Relaxed structures: Pca21 Bi2MoO6(100) on F-43m BeTe(110)

1 cell of Bi2MoO6(100) on 4 of BeTe(110), with [001] along [001]; the film is strained by +3.1% and −1.4% in the plane and +0.7% along its normal. The learned potential PET-MAD placed the film on the substrate, for up to three pairs of terminations. DFT then relaxed up to 6 Å on each side of the interface, with the rest of the substrate held and the rest of the film rigid, and the same atoms of each slab alone.

The strained slab of Pca21 Bi2MoO6(100) alone (28 Bi, 14 Mo and 84 O atoms), relaxed in r2SCAN+rVV10:
126
Lattice="0 5.6448 0 -15.966 0 0 0 0 34.56" pbc="T T F"
O -15.186 5.588 6.84
O -13.391 2.106 6.872
Mo -13.847 0.671 7.729
Bi -0.448 3.624 7.75
Bi -11.076 3.279 7.943
O -12.33 5.375 7.956
O -1.681 4.877 8.84
O -9.821 1.876 8.982
O -14.647 4.119 8.975
O -1.435 2.262 9.069
O -9.879 4.574 9.09
O -14.454 1.319 9.302
O -6.062 2.129 9.456
O -4.386 5.551 9.635
O -12.269 2.777 9.666
Bi -3.041 3.618 10.11
Bi -10.907 0.518 10.248
Mo -5.8 0.699 10.388
Bi -0.68 0.743 10.438
Mo -13.931 3.262 10.414
Bi -8.554 3.349 10.427
O -7.444 5.607 10.505
O -15.524 2.787 11.074
O -13.425 4.601 11.41
O -5.439 4.21 11.63
O -9.782 1.78 11.684
O -1.999 4.665 11.652
O -2.034 1.909 11.771
O -9.793 4.628 11.786
O -5.37 1.361 12.011
O -13.356 1.831 12.032
O -15.456 0.085 12.709
O -7.537 2.764 12.73
Bi -8.529 0.653 13.049
Bi -0.741 3.439 13.041
Mo -5.808 3.346 13.089
Mo -13.772 0.535 13.194
Bi -3.174 0.722 13.264
Bi -11.027 3.493 13.255
O -12.029 5.618 13.47
O -4.087 2.884 13.551
O -6.153 4.661 14.232
O -14.075 4.17 14.312
O -9.772 1.791 14.468
O -1.785 4.689 14.456
O -1.778 1.864 14.59
O -9.77 4.626 14.581
O -14.065 1.345 14.747
O -6.157 1.84 14.811
O -4.09 0.062 15.49
O -12.035 2.797 15.589
Bi -11.034 0.625 15.798
Bi -3.049 3.505 15.771
Mo -5.814 0.534 15.942
Mo -13.778 3.349 15.858
Bi -0.562 0.668 16.035
Bi -8.549 3.431 16.012
O -15.515 2.904 16.292
O -7.556 5.638 16.252
O -13.509 4.684 16.969
O -5.496 4.209 17.087
O -9.816 1.809 17.219
O -1.84 4.697 17.216
O -1.839 1.883 17.343
O -9.817 4.623 17.34
O -5.502 1.382 17.467
O -13.501 1.861 17.596
O -15.508 0.087 18.271
O -7.55 2.813 18.297
Bi -8.552 0.605 18.541
Bi -0.57 3.485 18.533
Mo -5.81 3.357 18.609
Mo -13.772 0.527 18.709
Bi -3.045 0.68 18.783
Bi -11.031 3.447 18.768
O -12.029 5.618 18.98
O -4.087 2.884 19.061
O -6.153 4.661 19.742
O -14.075 4.17 19.822
O -9.772 1.791 19.978
O -1.785 4.689 19.966
O -1.778 1.864 20.1
O -9.77 4.626 20.09
O -14.065 1.345 20.256
O -6.157 1.84 20.321
O -4.09 0.062 21
O -12.035 2.797 21.099
Bi -11.034 0.625 21.307
Bi -3.049 3.505 21.281
Mo -13.778 3.349 21.367
Mo -5.791 0.525 21.462
Bi -0.697 0.618 21.543
Bi -8.519 3.456 21.519
O -15.464 2.89 21.855
O -7.52 5.575 21.853
O -5.334 4.17 22.532
O -13.368 4.642 22.535
O -9.796 1.791 22.759
O -1.966 4.72 22.77
O -5.414 1.381 22.93
O -1.964 1.838 22.913
O -9.791 4.595 22.866
O -13.428 1.765 23.128
O -15.524 5.616 23.5
O -7.451 2.776 23.964
Mo -13.916 0.437 24.143
Bi -8.528 0.525 24.111
Mo -5.792 3.503 24.131
Bi -0.654 3.567 24.149
Bi -10.904 3.33 24.313
Bi -3.038 0.814 24.466
O -4.389 2.719 24.92
O -12.248 5.622 24.892
O -6.071 4.93 25.068
O -14.419 4.164 25.261
O -9.863 1.746 25.458
O -1.441 5.082 25.49
O -14.646 1.304 25.579
O -9.797 4.683 25.574
O -1.676 2.056 25.737
Bi -11.043 0.441 26.608
O -12.313 2.578 26.623
Bi -0.417 0.788 26.808
Mo -13.835 3.508 26.842
O -15.18 2.771 27.716
O -13.405 4.939 27.716
